Relaxed crystal structures

BiGa2O5 (P4/nmm), relaxed in r2SCAN+rVV10:
{"group": "P4/nmm", "origin": 2, "cell": {"a": 3.841, "c": 12.814}, "sites": [["Bi", "2c", 0.25, 0.25, 0.4021], ["Ga", "2a", 0.75, 0.25, 0], ["Ga", "2c", 0.25, 0.25, 0.8053], ["O", "2b", 0.75, 0.25, 0.5], ["O", "2c", 0.25, 0.25, 0.6632], ["O", "2c", 0.25, 0.25, 0.9894], ["O", "4f", 0.75, 0.25, 0.1525]]}

BiGa2O5 (Pmc21), relaxed in r2SCAN+rVV10:
{"group": "Pmc2_1", "cell": {"a": 5.761, "b": 8.326, "c": 7.648}, "sites": [["Bi", "2a", 0, 0.9049, 0.15], ["Bi", "2a", 0, 0.5764, 0.822], ["Ga", "4c", 0.2609, 0.2501, -0.0123], ["Ga", "2b", 0.5, 0.0956, 0.3634], ["Ga", "2b", 0.5, 0.3917, 0.6168], ["O", "4c", 0.2807, 0.7725, 0.0058], ["O", "2a", 0, 0.1666, 0.1359], ["O", "2a", 0, 0.3116, 0.824], ["O", "2b", 0.5, 0.1601, 0.1323], ["O", "2b", 0.5, 0.344, 0.8479], ["O", "4c", 0.2472, 0.9481, 0.3513], ["O", "4c", 0.2468, 0.5428, 0.6073]]}

BiGa2O5 (P21212), relaxed in r2SCAN+rVV10:
{"group": "P2_12_12", "cell": {"a": 8.494, "b": 8.055, "c": 5.871}, "sites": [["Bi", "4c", 0.1763, 0.1465, 1.0081], ["Ga", "2b", 0, 0.5, 0.2516], ["Ga", "2b", 0, 0.5, 0.7426], ["Ga", "4c", 0.3124, 0.3154, 0.5059], ["O", "4c", 0.0851, 0.0193, 0.4673], ["O", "4c", 0.3584, 0.202, 0.2426], ["O", "4c", 0.3557, 0.1953, 0.7637], ["O", "4c", 0.1104, 0.391, 0.4979], ["O", "4c", 0.1349, 0.4166, -0.0039]]}

BiGa2O5 (Pc), relaxed in r2SCAN+rVV10:
{"group": "Pc", "cell": {"a": 26.326, "b": 5.035, "c": 5.391, "beta": 89.84}, "sites": [["Bi", "2a", 0.5236, 0.249, 0.187], ["Bi", "2a", 0.6402, 0.2412, 0.6183], ["Bi", "2a", 0.7504, 0.2582, 0.0457], ["Bi", "2a", 0.8668, 0.2675, 0.4918], ["Ga", "2a", 0.0187, 0.2511, 0.3722], ["Ga", "2a", 0.9638, 0.2419, 0.9337], ["Ga", "2a", 0.1552, 0.7501, 0.9318], ["Ga", "2a", 0.0989, 0.7484, 0.4814], ["Ga", "2a", 0.2914, 0.2511, 0.4911], ["Ga", "2a", 0.2348, 0.2477, 1.0408], ["Ga", "2a", 0.4272, 0.7487, 0.0518], ["Ga", "2a", 0.3709, 0.7534, 0.5998], ["O", "2a", -0.0071, 0.5527, 0.1486], ["O", "2a", 0.0346, 0.9061, 0.5147], ["O", "2a", 0.9509, 0.8995, 0.7809], ["O", "2a", 0.1298, 0.0543, 0.7119], ["O", "2a", 0.1704, 0.4046, 1.0746], ["O", "2a", 0.0877, 0.4009, 0.3416], ["O", "2a", 0.2661, 0.5544, 0.2718], ["O", "2a", 0.306, 0.9047, 0.6348], ["O", "2a", 0.2238, 0.8998, 0.9022], ["O", "2a", 0.4003, 0.0528, 0.8268], ["O", "2a", 0.4453, 0.407, 0.1984], ["O", "2a", 0.3607, 0.4048, 0.4594], ["O", "2a", 0.4934, 0.8987, 1.0265], ["O", "2a", 0.5499, 0.5888, 0.3658], ["O", "2a", 0.5918, 0.0908, 0.2806], ["O", "2a", 0.6769, 0.0928, 0.9628], ["O", "2a", 0.7114, 0.5687, 0.8514], ["O", "2a", 0.776, 0.912, 0.2178], ["O", "2a", 0.8152, 0.4306, 0.1753], ["O", "2a", 0.8978, 0.3687, 0.8661]]}

BiGa2O5 (P21/c), relaxed in r2SCAN+rVV10:
{"group": "P2_1/c", "cell": {"a": 26.165, "b": 5.073, "c": 5.423, "beta": 85.67}, "sites": [["Bi", "4e", 0.3288, 0.0001, 0.3376], ["Bi", "4e", 0.4477, -0.0074, 0.7648], ["Ga", "4e", 0.04, -0.001, 0.2893], ["Ga", "4e", 0.0961, -0.0003, 0.7214], ["Ga", "4e", 0.1764, 0.5021, 0.8008], ["Ga", "4e", 0.2315, 0.497, 0.2346], ["O", "4e", 0.0268, 0.6516, 0.1558], ["O", "4e", 0.0682, 0.3037, 0.5056], ["O", "4e", 0.1091, 0.6518, 0.8561], ["O", "4e", 0.1632, 0.1547, 0.6658], ["O", "4e", 0.2029, 0.8037, 0.0141], ["O", "4e", 0.2469, 0.1547, 0.3724], ["O", "4e", 0.2966, 0.657, 0.1753], ["O", "4e", 0.3474, 0.3571, 0.4934], ["O", "4e", 0.4011, 0.8849, 0.3804], ["O", "4e", 0.5073, 0.2543, 0.4851]]}

BiGa2O5 (Pnma), relaxed in r2SCAN+rVV10:
{"group": "Pnma", "cell": {"a": 7.706, "b": 11.45, "c": 8.343}, "sites": [["Bi", "4c", 0.16, 0.25, 0.1576], ["Bi", "4c", 0.8263, 0.25, 0.8256], ["Ga", "8d", -0.0065, 0.1195, 0.4977], ["Ga", "8d", 0.3718, 0.0015, 0.3516], ["O", "8d", 0.0266, 0.106, 0.03], ["O", "4c", 0.1419, 0.25, 0.417], ["O", "4c", 0.8324, 0.25, 0.5627], ["O", "8d", 0.1424, 0.0027, 0.4089], ["O", "8d", 0.3597, 0.1275, 0.2], ["O", "8d", 0.6141, 0.1264, 0.7934]]}

BiGa2O5 (Pnnm), relaxed in r2SCAN+rVV10:
{"group": "Pnnm", "cell": {"a": 7.559, "b": 8.26, "c": 11.734}, "sites": [["Bi", "4g", 0.1565, 0.1589, 0], ["Bi", "4g", 0.1588, 0.1644, 0.5], ["Ga", "4f", 0, 0.5, 0.1326], ["Ga", "4f", 0, 0.5, 0.3721], ["Ga", "8h", 0.1297, 0.8471, 0.2481], ["O", "4e", 0, 0, 0.1156], ["O", "4e", 0, 0, 0.3323], ["O", "4g", 0.1519, 0.421, 0], ["O", "4g", 0.1596, 0.4352, 0.5], ["O", "8h", 0.1359, 0.4015, 0.2538], ["O", "8h", 0.3565, 0.1985, 0.1239], ["O", "8h", 0.3757, 0.2033, 0.3783]]}

BiGa2O5 (Pc), relaxed in r2SCAN+rVV10:
{"group": "Pc", "cell": {"a": 26.636, "b": 5.018, "c": 5.437, "beta": 92.02}, "sites": [["Bi", "2a", 0.5236, 0.2505, 0.341], ["Bi", "2a", 0.6393, 0.2316, 0.8025], ["Bi", "2a", 0.7552, 0.2569, 0.1651], ["Bi", "2a", 0.8754, 0.2717, 0.5265], ["Ga", "2a", 0.0254, 0.2521, 0.4347], ["Ga", "2a", 0.9714, 0.2411, 0.9871], ["Ga", "2a", 0.1601, 0.7506, 1.0186], ["Ga", "2a", 0.1047, 0.7487, 0.5584], ["Ga", "2a", 0.2945, 0.2516, 0.6025], ["Ga", "2a", 0.2388, 0.2481, 0.1423], ["Ga", "2a", 0.4286, 0.7498, 0.188], ["Ga", "2a", 0.3731, 0.7533, 0.726], ["O", "2a", 0.0001, 0.5528, 0.2063], ["O", "2a", 0.0414, 0.9068, 0.5797], ["O", "2a", 0.9589, 0.8994, 0.831], ["O", "2a", 0.1353, 0.0543, 0.7944], ["O", "2a", 0.1753, 0.4051, 0.1641], ["O", "2a", 0.0937, 0.4013, 0.4165], ["O", "2a", 0.2697, 0.5545, 0.3788], ["O", "2a", 0.3091, 0.9052, 0.7487], ["O", "2a", 0.228, 0.9, 1.0017], ["O", "2a", 0.4022, 0.0528, 0.9584], ["O", "2a", 0.4464, 0.4077, 0.3375], ["O", "2a", 0.363, 0.4048, 0.5839], ["O", "2a", 0.4942, 0.8991, 0.1728], ["O", "2a", 0.5494, 0.5907, 0.5249], ["O", "2a", 0.5918, 0.096, 0.4421], ["O", "2a", 0.6778, 0.0921, 0.144], ["O", "2a", 0.7198, 0.5628, 0.3603], ["O", "2a", 0.7792, 0.9215, 0.9901], ["O", "2a", 0.8239, 0.4343, 0.2062], ["O", "2a", 0.906, 0.3656, 0.9101]]}

BiGa2O5 (P21/c), relaxed in r2SCAN+rVV10:
{"group": "P2_1/a", "cell": {"a": 7.962, "b": 8.465, "c": 5.931, "beta": 90.25}, "sites": [["Bi", "4e", 0.1572, 0.1618, 0.0088], ["Ga", "4e", 0.0016, 0.498, 0.2527], ["Ga", "4e", 0.1752, 0.806, 0.4867], ["O", "4e", 1.016, 0.9543, 0.3959], ["O", "4e", 0.1508, 0.6832, 0.2342], ["O", "4e", 0.1418, 0.6986, 0.7532], ["O", "4e", 0.3805, 0.8989, 0.4984], ["O", "4e", 0.1431, 0.419, -0.0043]]}

BiGa2O5 (C2/c), relaxed in r2SCAN+rVV10:
{"group": "C2/c", "cell": {"a": 28.489, "b": 4.947, "c": 5.387, "beta": 78.86}, "sites": [["Bi", "4c", 0.25, 0.25, 0], ["Bi", "4e", 0, 0.7809, 0.25], ["Ga", "8f", 0.1571, 0.745, 0.9396], ["Ga", "8f", 0.1, 0.7588, 0.5606], ["O", "8f", 0.2221, 0.9027, 0.8595], ["O", "8f", 0.1818, 0.42, 0.0782], ["O", "8f", 0.1319, 0.0447, 0.7361], ["O", "8f", 0.0981, 0.4217, 0.3958], ["O", "8f", 0.0396, 0.8943, 0.5583]]}

BiGa2O5 (P21/c), relaxed in r2SCAN+rVV10:
{"group": "P2_1/c", "cell": {"a": 26.88, "b": 5.018, "c": 5.367, "beta": 89.56}, "sites": [["Bi", "2a", 0, 0, 0], ["Bi", "2b", 0.5, 0, 0], ["Bi", "4e", 0.112, 0.0207, 0.4328], ["Ga", "4e", 0.4047, 0.4994, 0.8553], ["Ga", "4e", 0.3468, 0.5037, 0.4013], ["Ga", "4e", 0.2675, -0.0015, 0.2956], ["Ga", "4e", 0.2117, -0.0067, 0.8599], ["O", "4e", 0.4724, 0.6476, 0.838], ["O", "4e", 0.4269, 0.1651, 0.0119], ["O", "4e", 0.3807, 0.804, 0.638], ["O", "4e", 0.3411, 0.156, 0.2601], ["O", "4e", 0.2863, 0.6621, 0.4465], ["O", "4e", 0.2453, 0.3025, 0.0785], ["O", "4e", 0.2039, 0.6534, 0.7024], ["O", "4e", 0.1488, 0.1266, 0.7954], ["O", "4e", 0.0673, 0.1736, 0.1046], ["O", "4e", 0.0327, 0.6738, 0.1851]]}

BiGa2O5 (P-1), relaxed in r2SCAN+rVV10:
{"group": "P-1", "cell": {"a": 26.482, "b": 5.123, "c": 5.49, "alpha": 90.27, "beta": 91.33, "gamma": 84.2}, "sites": [["Bi", "2i", 0.2996, 0.3337, 0.8746], ["Bi", "2i", 0.3849, 0.3137, 0.3237], ["Bi", "2i", 0.386, 0.8046, 0.8207], ["Bi", "2i", 0.4991, 0.2208, 0.75], ["Ga", "2i", 0.0395, 0.9839, 0.307], ["Ga", "2i", 0.0398, 0.4745, 0.8084], ["Ga", "2i", 0.0937, 0.9433, 0.7671], ["Ga", "2i", 0.0927, 0.4575, 0.2753], ["Ga", "2i", 0.1717, 0.3893, 0.8998], ["Ga", "2i", 0.1747, 0.9237, 0.3533], ["Ga", "2i", 0.2325, 0.3689, 0.3472], ["Ga", "2i", 0.228, 0.8737, 0.8121], ["O", "2i", 0.0268, 0.641, 0.1693], ["O", "2i", 0.0271, 0.8294, 0.6647], ["O", "2i", 0.0655, 0.2677, 0.5356], ["O", "2i", 0.0652, 0.1598, 0.0348], ["O", "2i", 0.1075, 0.5915, 0.9011], ["O", "2i", 0.1101, 0.7933, 0.4023], ["O", "2i", 0.1579, 0.056, 0.7585], ["O", "2i", 0.157, 0.2756, 0.2505], ["O", "2i", 0.2058, 0.6745, 0.1201], ["O", "2i", 0.2118, 0.553, 0.6483], ["O", "2i", 0.2364, 0.0314, 0.4951], ["O", "2i", 0.2344, 0.1738, 1.0172], ["O", "2i", 0.3048, 0.4466, 0.2748], ["O", "2i", 0.3074, 0.7563, 0.8005], ["O", "2i", 0.3574, 1.0181, 0.1191], ["O", "2i", 0.3693, 0.1617, 0.6504], ["O", "2i", 0.4137, 0.6285, 0.5043], ["O", "2i", 0.4141, 0.4717, 0.0141], ["O", "2i", 0.4584, 0.1204, 0.3963], ["O", "2i", 0.4584, 0.9204, 0.9037]]}

BiGa2O5 (P21/c), relaxed in r2SCAN+rVV10:
{"group": "P2_1/c", "cell": {"a": 26.278, "b": 5.051, "c": 5.33, "beta": 87.28}, "sites": [["Bi", "4e", 0.3276, 0.513, 0.6887], ["Bi", "4e", 0.441, 0.5236, 0.1768], ["Ga", "4e", 0.0399, -0.0006, 0.2959], ["Ga", "4e", 0.0968, -0.0012, 0.7335], ["Ga", "4e", 0.177, 0.5007, 0.8253], ["Ga", "4e", 0.2329, 0.4919, 0.2544], ["O", "4e", 0.0269, 0.6518, 0.1581], ["O", "4e", 0.0682, 0.3034, 0.5145], ["O", "4e", 0.11, 0.6519, 0.8715], ["O", "4e", 0.1633, 0.153, 0.6877], ["O", "4e", 0.206, 0.8041, 0.0465], ["O", "4e", 0.2471, 0.1473, 0.4021], ["O", "4e", 0.3014, 0.6032, 0.301], ["O", "4e", 0.386, 0.7104, -0.034], ["O", "4e", 0.415, 0.1831, 0.9928], ["O", "4e", 0.4835, 0.8292, 0.3458]]}

BiGa2O5 (Pnma), relaxed in r2SCAN+rVV10:
{"group": "Pnma", "cell": {"a": 7.963, "b": 11.865, "c": 8.465}, "sites": [["Bi", "4c", 0.1491, 0.25, 0.1617], ["Bi", "4c", 0.8348, 0.25, 0.8375], ["Ga", "8d", -0.0039, 0.1236, 0.5033], ["Ga", "8d", 0.1751, 0.9945, 0.8059], ["O", "8d", 0.0176, 0.9479, 0.9551], ["O", "8d", 0.153, 0.8685, 0.6825], ["O", "8d", 0.1396, 0.1279, 0.6995], ["O", "8d", 0.3808, -0.002, 0.8986], ["O", "4c", 0.1401, 0.25, 0.4223], ["O", "4c", 0.8541, 0.25, 0.5836]]}

BiGa2O5 (Pc), relaxed in HSE06+D3:
{"group": "Pc", "cell": {"a": 26.182, "b": 5.003, "c": 5.363, "beta": 89.94}, "sites": [["Bi", "2a", 0.5236, 0.2494, 0.187], ["Bi", "2a", 0.6397, 0.2407, 0.6185], ["Bi", "2a", 0.7492, 0.2571, 0.0458], ["Bi", "2a", 0.8655, 0.2683, 0.4855], ["Ga", "2a", 0.0177, 0.251, 0.3656], ["Ga", "2a", 0.9626, 0.242, 0.9277], ["Ga", "2a", 0.1547, 0.75, 0.9266], ["Ga", "2a", 0.0981, 0.7485, 0.4768], ["Ga", "2a", 0.2914, 0.2512, 0.4874], ["Ga", "2a", 0.2345, 0.2478, 0.0376], ["Ga", "2a", 0.4277, 0.7485, 0.0498], ["Ga", "2a", 0.371, 0.7538, 0.598], ["O", "2a", -0.0079, 0.5526, 0.1425], ["O", "2a", 0.0338, 0.9064, 0.5093], ["O", "2a", 0.9497, 0.8994, 0.7743], ["O", "2a", 0.1294, 0.0544, 0.7073], ["O", "2a", 0.1701, 0.4049, 0.0706], ["O", "2a", 0.0871, 0.4009, 0.3361], ["O", "2a", 0.2661, 0.5546, 0.2688], ["O", "2a", 0.3061, 0.9051, 0.6323], ["O", "2a", 0.2237, 0.8997, 0.8982], ["O", "2a", 0.4006, 0.053, 0.8246], ["O", "2a", 0.4463, 0.4065, 0.1965], ["O", "2a", 0.3611, 0.4051, 0.4565], ["O", "2a", 0.4938, 0.903, 0.0224], ["O", "2a", 0.549, 0.5874, 0.3677], ["O", "2a", 0.5916, 0.0921, 0.2779], ["O", "2a", 0.6765, 0.0914, 0.9622], ["O", "2a", 0.7111, 0.5663, 0.849], ["O", "2a", 0.7746, 0.916, 0.2224], ["O", "2a", 0.8144, 0.4281, 0.1638], ["O", "2a", 0.8968, 0.3716, 0.8565]]}

BiGa2O5 (P21/c), relaxed in HSE06+D3:
{"group": "P2_1/a", "cell": {"a": 7.97, "b": 8.409, "c": 5.91, "beta": 90.28}, "sites": [["Bi", "4e", 0.1583, 0.1609, 0.0092], ["Ga", "4e", 0.0017, 0.4979, 0.2528], ["Ga", "4e", 0.1764, 0.806, 0.487], ["O", "4e", 0.019, 0.9562, 0.3979], ["O", "4e", 0.1539, 0.6816, 0.2352], ["O", "4e", 0.1433, 0.6985, 0.754], ["O", "4e", 0.3821, 0.8972, 0.4981], ["O", "4e", 0.1417, 0.4173, -0.0046]]}

BiGa2O5 (P21/c), relaxed in r2SCAN+rVV10:
{"group": "P2_1/c", "cell": {"a": 12.764, "b": 5.051, "c": 13.079, "beta": 114.33}, "sites": [["Bi", "4e", 0.1139, 0.1921, 0.2408], ["Bi", "4e", 0.2543, 0.7451, 0.1057], ["Ga", "4e", 0.0467, 0.2397, 0.4646], ["Ga", "4e", 0.3504, 0.7407, 0.3896], ["Ga", "4e", 0.367, 0.2492, 0.0523], ["Ga", "4e", 0.4429, 0.2464, 0.323], ["O", "4e", 0.0296, 0.0952, 0.8261], ["O", "4e", 0.0353, 0.0809, 0.5969], ["O", "4e", 0.1041, 0.5506, 0.5627], ["O", "4e", 0.2056, 0.0859, 0.5027], ["O", "4e", 0.2458, 0.6215, 0.2524], ["O", "4e", 0.292, 0.5679, 0.4778], ["O", "4e", 0.3449, 0.1019, 0.1862], ["O", "4e", 0.38, 0.0954, 0.4184], ["O", "4e", 0.4206, 0.5627, 0.1464], ["O", "4e", 0.4797, 0.5805, 0.3871]]}
